Relaxed crystal structures

Zr3Ga (I-4), no spin, relaxed in r2SCAN:
{"group": "I-4", "cell": {"a": 11.141, "c": 5.514}, "sites": [["Zr", "8g", 0.0279, 0.1404, 0.2313], ["Zr", "8g", 0.083, 0.6076, 0.0238], ["Zr", "8g", 0.183, 0.717, 0.4952], ["Ga", "8g", 0.0386, 0.2062, 0.7242]]}

Zr2SiAs3 (P-4m2), relaxed in PBEsol:
{"group": "P-4m2", "cell": {"a": 3.631, "c": 8.188}, "sites": [["Zr", "2g", 0, 0.5, 0.2633], ["Si", "1a", 0, 0, 0], ["As", "1b", 0.5, 0.5, 0], ["As", "2g", 0, 0.5, 0.6129]]}
